Relaxed structures: P6/mmm BaAg5(10-10) on Im-3m W(110)

4 cells of BaAg5(10-10) on 14 of W(110), with [1-21-6] along [3-35]; the film is strained by −2.7% and −4.0% in the plane and +4.7% along its normal. The learned potential PET-MAD placed the film on the substrate, for up to three pairs of terminations. DFT then relaxed up to 6 Å on each side of the interface, with the rest of the substrate held and the rest of the film rigid, and the same atoms of each slab alone.

The interface (60 Ag, 12 Ba and 84 W atoms), relaxed in r2SCAN+rVV10:
156
Lattice="-0.9119 10.3168 0 -9.1188 -5.1584 0 0 0 40.32" pbc="T T F"
W -8.206 -3.866 6.646
W -9.118 -1.287 6.646
W -6.382 -1.287 6.646
W -3.647 -1.287 6.646
W -7.294 1.292 6.646
W -4.559 1.292 6.646
W -1.823 1.292 6.646
W -8.206 3.872 6.646
W -5.47 3.871 6.646
W -2.735 3.872 6.646
W -6.382 6.451 6.646
W -3.647 6.451 6.646
W -0.911 6.451 6.646
W -1.823 9.03 6.646
W -9.118 -5.157 8.797
W -7.294 -2.578 8.797
W -4.558 -2.578 8.797
W -8.206 0.001 8.797
W -5.47 0.001 8.797
W -2.734 0.001 8.797
W -9.118 2.581 8.797
W -6.382 2.581 8.797
W -3.646 2.581 8.797
W -0.911 2.58 8.797
W -7.294 5.16 8.797
W -4.558 5.16 8.797
W -1.822 5.16 8.797
W -2.734 7.739 8.797
W -8.207 -3.869 11.025
W -9.119 -1.29 11.025
W -6.383 -1.29 11.025
W -3.647 -1.29 11.025
W -7.295 1.29 11.025
W -4.559 1.29 11.025
W -1.824 1.29 11.025
W -8.207 3.869 11.025
W -5.471 3.869 11.025
W -2.736 3.869 11.025
W -6.383 6.448 11.025
W -3.647 6.448 11.025
W -0.912 6.448 11.025
W -1.824 9.027 11.025
W -7.294 -2.579 13.26
W -4.56 -2.579 13.259
W -8.207 -0.001 13.258
W -5.471 0.001 13.261
W -2.734 -0.001 13.263
W -0.001 0 13.262
W -9.118 2.582 13.262
W -6.382 2.578 13.26
W -3.649 2.58 13.261
W -0.913 2.577 13.263
W -7.298 5.16 13.263
W -4.561 5.158 13.261
W -1.825 5.16 13.258
W -2.738 7.739 13.259
W -8.208 -3.866 15.505
W -9.118 -1.293 15.486
W -6.379 -1.29 15.499
W -3.653 -1.293 15.5
W -7.295 1.291 15.499
W -4.561 1.285 15.498
W -1.825 1.289 15.497
W -8.208 3.87 15.496
W -5.472 3.873 15.498
W -2.739 3.867 15.499
W -3.654 6.449 15.499
W -6.38 6.452 15.5
W -0.915 6.45 15.485
W -1.826 9.025 15.505
W -7.284 -2.567 17.695
W -4.559 -2.576 17.723
W -8.221 -0.011 17.665
W -5.479 -0.008 17.708
W -2.764 -0.034 17.687
W -0.002 0.001 17.673
W -9.13 2.558 17.691
W -6.385 2.593 17.672
W -3.649 2.565 17.672
W -0.905 2.599 17.693
W -7.27 5.192 17.683
W -4.554 5.17 17.708
W -1.809 5.171 17.663
W -2.749 7.724 17.695
Ag -2.754 3.924 19.948
Ag -8.238 -3.847 19.997
Ag -7.302 1.254 19.954
Ag -1.841 1.252 19.962
Ag -8.217 3.918 19.952
Ag -1.819 9.019 19.995
Ag -6.361 -1.325 20.131
Ag -9.079 -1.242 20.147
Ag -4.566 1.317 20.082
Ag -5.49 3.856 20.072
Ag -3.693 6.503 20.139
Ag -3.649 -1.256 20.244
Ag -6.406 6.435 20.215
Ag -0.973 6.418 20.154
Ag -8.476 2.398 22.141
Ag -1.575 2.8 22.127
Ag -3.012 0.573 22.398
Ag -7.046 4.639 22.358
Ag -5.5 7.715 22.662
Ag -0.479 5.17 22.934
Ba -7.951 -3.199 23.119
Ba -6.091 0.566 23.075
Ba -3.992 4.559 23.082
Ba -2.141 8.344 23.106
Ag -3.562 -0.657 24.805
Ag -8.577 1.922 24.805
Ag -1.51 3.212 24.805
Ag -6.526 5.791 24.805
Ag -5.841 -1.945 25.687
Ag -8.35 -0.656 25.687
Ag -1.283 0.634 25.687
Ag -3.79 1.924 25.687
Ag -6.298 3.213 25.687
Ag -8.805 4.503 25.687
Ag -1.738 5.793 25.687
Ag -4.246 7.082 25.687
Ag -8.121 -3.236 26.568
Ag -6.07 0.633 26.568
Ag -4.018 4.502 26.568
Ag -1.966 8.37 26.568
Ag -7.096 -1.301 28.326
Ba -3.561 -0.655 28.327
Ag -0.029 -0.011 28.326
Ba -8.577 1.924 28.327
Ag -5.044 2.568 28.326
Ba -1.51 3.214 28.327
Ba -6.525 5.793 28.327
Ag -2.992 6.437 28.326
Ag -8.121 -3.238 30.092
Ag -6.069 0.631 30.092
Ag -4.018 4.5 30.092
Ag -1.966 8.368 30.092
Ag -5.853 -1.941 30.95
Ag -8.335 -0.665 30.946
Ag -1.268 0.625 30.946
Ag -3.802 1.927 30.95
Ag -6.284 3.204 30.946
Ag -8.817 4.507 30.95
Ag -1.75 5.796 30.95
Ag -4.232 7.073 30.946
Ag -3.56 -0.659 31.762
Ag -8.576 1.921 31.762
Ag -1.508 3.21 31.762
Ag -6.524 5.79 31.762
Ag -4.588 -2.591 33.484
Ag -2.536 1.278 33.484
Ag -7.551 3.857 33.484
Ag -0.484 5.147 33.484
Ba -8.115 -3.232 33.674
Ba -6.063 0.637 33.674
Ba -4.012 4.505 33.674
Ba -1.96 8.374 33.674

The strained slab of P6/mmm BaAg5(10-10) alone (60 Ag and 12 Ba atoms), relaxed in r2SCAN+rVV10:
72
Lattice="-0.9119 10.3168 0 -9.1188 -5.1584 0 0 0 28" pbc="T T F"
Ag -8.127 -3.234 7.018
Ag -6.069 0.628 7.015
Ag -4.02 4.502 7.015
Ag -1.97 8.372 7.016
Ag -6.282 3.199 7.848
Ag -5.866 -1.938 7.86
Ag -8.33 -0.666 7.858
Ag -1.266 0.621 7.854
Ag -3.812 1.935 7.856
Ag -8.831 4.514 7.855
Ag -1.761 5.802 7.861
Ag -4.228 7.068 7.862
Ag -3.566 -0.657 8.562
Ag -8.581 1.923 8.566
Ag -1.511 3.21 8.562
Ag -6.529 5.788 8.563
Ba -8.124 -3.233 10.36
Ag -4.589 -2.593 10.394
Ba -6.072 0.636 10.359
Ag -2.538 1.277 10.392
Ag -7.552 3.856 10.391
Ba -4.021 4.5 10.359
Ag -0.487 5.146 10.394
Ba -1.968 8.376 10.36
Ag -3.568 -0.658 12.116
Ag -8.584 1.921 12.116
Ag -1.516 3.211 12.116
Ag -6.532 5.79 12.116
Ag -5.848 -1.946 12.998
Ag -8.356 -0.657 12.998
Ag -1.289 0.633 12.998
Ag -3.796 1.923 12.998
Ag -6.304 3.212 12.998
Ag -8.811 4.502 12.998
Ag -1.744 5.792 12.998
Ag -4.253 7.081 12.998
Ag -8.128 -3.237 13.879
Ag -6.076 0.632 13.879
Ag -4.024 4.5 13.879
Ag -1.972 8.369 13.879
Ag -7.102 -1.302 15.637
Ba -3.568 -0.656 15.638
Ag -0.035 -0.012 15.637
Ba -8.583 1.923 15.638
Ag -5.05 2.567 15.637
Ba -1.516 3.213 15.638
Ba -6.531 5.792 15.638
Ag -2.999 6.436 15.637
Ag -8.128 -3.239 17.403
Ag -6.076 0.63 17.403
Ag -4.024 4.499 17.403
Ag -1.972 8.367 17.403
Ag -5.86 -1.942 18.261
Ag -8.342 -0.666 18.257
Ag -1.275 0.624 18.257
Ag -3.808 1.926 18.261
Ag -6.29 3.203 18.257
Ag -8.823 4.505 18.261
Ag -1.756 5.795 18.261
Ag -4.238 7.072 18.257
Ag -3.567 -0.659 19.073
Ag -8.582 1.92 19.073
Ag -1.515 3.209 19.073
Ag -6.53 5.789 19.073
Ag -4.594 -2.592 20.795
Ag -2.542 1.277 20.795
Ag -7.558 3.856 20.795
Ag -0.49 5.146 20.795
Ba -8.121 -3.233 20.985
Ba -6.07 0.636 20.985
Ba -4.018 4.505 20.985
Ba -1.966 8.373 20.985

The interface (60 Ag, 12 Ba and 84 W atoms), relaxed in r2SCAN+rVV10:
156
Lattice="-0.9119 10.3168 0 -9.1188 -5.1584 0 0 0 40.96" pbc="T T F"
W -8.206 -3.866 6.651
W -9.118 -1.287 6.651
W -6.382 -1.287 6.651
W -3.647 -1.287 6.651
W -7.294 1.292 6.651
W -4.559 1.292 6.651
W -1.823 1.292 6.651
W -8.206 3.872 6.651
W -5.47 3.871 6.651
W -2.735 3.872 6.651
W -6.382 6.451 6.651
W -3.647 6.451 6.651
W -0.911 6.451 6.651
W -1.823 9.03 6.651
W -9.118 -5.157 8.802
W -7.294 -2.578 8.802
W -4.558 -2.578 8.802
W -8.206 0.001 8.802
W -5.47 0.001 8.802
W -2.734 0.001 8.802
W -9.118 2.581 8.802
W -6.382 2.581 8.802
W -3.646 2.581 8.802
W -0.911 2.58 8.802
W -7.294 5.16 8.802
W -4.558 5.16 8.802
W -1.822 5.16 8.802
W -2.734 7.739 8.802
W -8.207 -3.869 11.03
W -9.119 -1.29 11.03
W -6.383 -1.29 11.03
W -3.647 -1.29 11.03
W -7.295 1.29 11.03
W -4.559 1.29 11.03
W -1.824 1.29 11.03
W -8.207 3.869 11.03
W -5.471 3.869 11.03
W -2.736 3.869 11.03
W -6.383 6.448 11.03
W -3.647 6.448 11.03
W -0.912 6.448 11.03
W -1.824 9.027 11.03
W -7.291 -2.578 13.269
W -4.561 -2.578 13.275
W -8.207 -0.001 13.274
W -5.477 -0.002 13.268
W -2.74 -0.004 13.262
W -9.118 2.577 13.267
W -6.383 2.575 13.266
W -3.651 2.58 13.255
W -0.908 2.583 13.262
W -10.028 5.157 13.254
W -7.296 5.162 13.266
W -4.561 5.16 13.267
W -1.822 5.161 13.263
W -2.739 7.735 13.263
W -8.197 -3.86 15.497
W -9.116 -1.29 15.515
W -6.384 -1.29 15.532
W -3.652 -1.289 15.515
W -7.298 1.291 15.523
W -4.57 1.28 15.497
W -1.825 1.289 15.458
W -8.2 3.856 15.49
W -5.48 3.881 15.491
W -2.735 3.875 15.491
W -6.382 6.446 15.525
W -0.909 6.444 15.511
W -3.652 6.452 15.511
W -1.827 9.021 15.49
W -3.648 2.597 17.588
W -0.914 10.298 17.587
W -7.308 -2.592 17.69
W -5.462 0.011 17.691
W -2.731 0.04 17.693
W -0.919 2.537 17.689
W -9.14 2.567 17.703
W -6.405 2.578 17.701
W -1.841 5.138 17.678
W -7.276 5.155 17.705
W -4.542 5.171 17.704
W -2.722 7.757 17.675
W -4.55 -2.566 17.782
W -8.22 -0.014 17.782
Ag -3.081 -0.942 20.214
Ag -7.787 1.839 20.174
Ag -0.595 3.555 20.198
Ag -5.92 5.906 20.172
Ba -4.228 2.616 20.538
Ba -9.492 5.144 20.538
Ba -2.299 6.459 20.616
Ba -6.399 -1.284 20.658
Ag -6.864 3.874 22.005
Ag -1.851 1.293 22.182
Ag -8.879 0.083 22.259
Ag -4.844 7.665 22.261
Ag -8.694 -2.552 23.01
Ag -4.123 -0.018 23.018
Ag -2.042 3.887 23.031
Ag -2.566 9.019 23.033
Ag -6.596 1.351 23.055
Ag -9.108 2.64 23.077
Ag -4.618 5.107 23.072
Ag -7.13 6.398 23.053
Ag -6.411 -1.285 23.986
Ag -4.302 2.556 23.97
Ag -9.426 5.193 23.969
Ag -2.305 6.452 23.965
Ag -7.435 -3.219 25.676
Ba -8.916 0.006 25.676
Ag -5.383 0.65 25.676
Ba -1.849 1.296 25.676
Ba -6.864 3.875 25.676
Ag -3.332 4.519 25.676
Ba -4.813 7.744 25.676
Ag -1.28 8.387 25.676
Ag -6.409 -1.285 27.434
Ag -4.357 2.583 27.434
Ag -9.373 5.162 27.434
Ag -2.305 6.452 27.434
Ag -8.688 -2.573 28.316
Ag -4.13 0.005 28.315
Ag -6.637 1.295 28.316
Ag -9.145 2.584 28.315
Ag -2.078 3.874 28.315
Ag -4.585 5.164 28.316
Ag -7.093 6.453 28.315
Ag -2.533 9.033 28.316
Ag -8.917 0.004 29.197
Ag -1.85 1.294 29.197
Ag -6.865 3.873 29.197
Ag -4.813 7.742 29.197
Ag -2.872 -0.641 30.92
Ag -7.888 1.938 30.92
Ag -0.821 3.228 30.92
Ag -5.836 5.807 30.92
Ba -6.407 -1.284 30.953
Ba -4.355 2.585 30.953
Ba -9.37 5.164 30.953
Ba -2.303 6.454 30.953
Ag -8.914 0.004 32.745
Ag -1.847 1.293 32.745
Ag -6.862 3.872 32.745
Ag -4.811 7.741 32.745
Ag -8.665 -2.585 33.458
Ag -4.144 0.015 33.463
Ag -6.613 1.284 33.458
Ag -9.159 2.594 33.463
Ag -2.092 3.884 33.463
Ag -4.562 5.153 33.458
Ag -7.107 6.463 33.463
Ag -2.51 9.021 33.458
Ag -6.407 -1.285 34.297
Ag -4.356 2.583 34.297
Ag -9.371 5.163 34.297
Ag -2.304 6.452 34.297

The strained slab of P6/mmm BaAg5(10-10) alone (60 Ag and 12 Ba atoms), relaxed in r2SCAN+rVV10:
72
Lattice="-0.9119 10.3168 0 -9.1188 -5.1584 0 0 0 28" pbc="T T F"
Ba -6.418 -1.288 7.01
Ba -4.366 2.581 7.01
Ba -9.381 5.16 7.01
Ba -2.314 6.45 7.01
Ag -2.886 -0.645 7.224
Ag -7.902 1.934 7.224
Ag -0.835 3.224 7.224
Ag -5.85 5.803 7.224
Ag -8.927 -0.001 8.907
Ag -1.86 1.288 8.907
Ag -6.876 3.868 8.907
Ag -4.824 7.737 8.907
Ag -8.682 -2.589 9.735
Ag -4.159 0.008 9.734
Ag -6.63 1.28 9.735
Ag -9.174 2.588 9.734
Ag -2.107 3.877 9.734
Ag -4.578 5.148 9.735
Ag -7.122 6.457 9.734
Ag -2.527 9.017 9.735
Ag -6.42 -1.29 10.613
Ag -4.369 2.578 10.613
Ag -9.384 5.158 10.613
Ag -2.317 6.447 10.613
Ag -7.447 -3.224 12.363
Ba -8.928 0.001 12.363
Ag -5.395 0.645 12.363
Ba -1.861 1.291 12.363
Ba -6.876 3.87 12.363
Ag -3.344 4.513 12.363
Ba -4.825 7.739 12.363
Ag -1.292 8.382 12.363
Ag -6.421 -1.29 14.121
Ag -4.369 2.578 14.121
Ag -9.384 5.157 14.121
Ag -2.317 6.447 14.121
Ag -8.7 -2.578 15.003
Ag -4.142 0 15.002
Ag -6.649 1.29 15.003
Ag -9.157 2.579 15.002
Ag -2.09 3.869 15.002
Ag -4.597 5.159 15.003
Ag -7.105 6.448 15.002
Ag -2.545 9.028 15.003
Ag -8.929 -0.001 15.884
Ag -1.862 1.289 15.884
Ag -6.877 3.868 15.884
Ag -4.825 7.737 15.884
Ba -6.418 -1.289 17.64
Ag -2.884 -0.646 17.607
Ag -7.9 1.933 17.607
Ba -4.367 2.58 17.64
Ag -0.833 3.223 17.607
Ba -9.382 5.159 17.64
Ag -5.848 5.802 17.607
Ba -2.315 6.449 17.64
Ag -8.926 -0.001 19.431
Ag -1.859 1.288 19.431
Ag -6.874 3.867 19.431
Ag -4.823 7.736 19.431
Ag -8.677 -2.59 20.145
Ag -4.156 0.01 20.15
Ag -6.625 1.279 20.145
Ag -9.171 2.589 20.15
Ag -2.104 3.879 20.15
Ag -4.574 5.148 20.145
Ag -7.119 6.458 20.15
Ag -2.522 9.016 20.145
Ag -6.419 -1.29 20.984
Ag -4.367 2.578 20.984
Ag -9.383 5.158 20.984
Ag -2.316 6.447 20.984
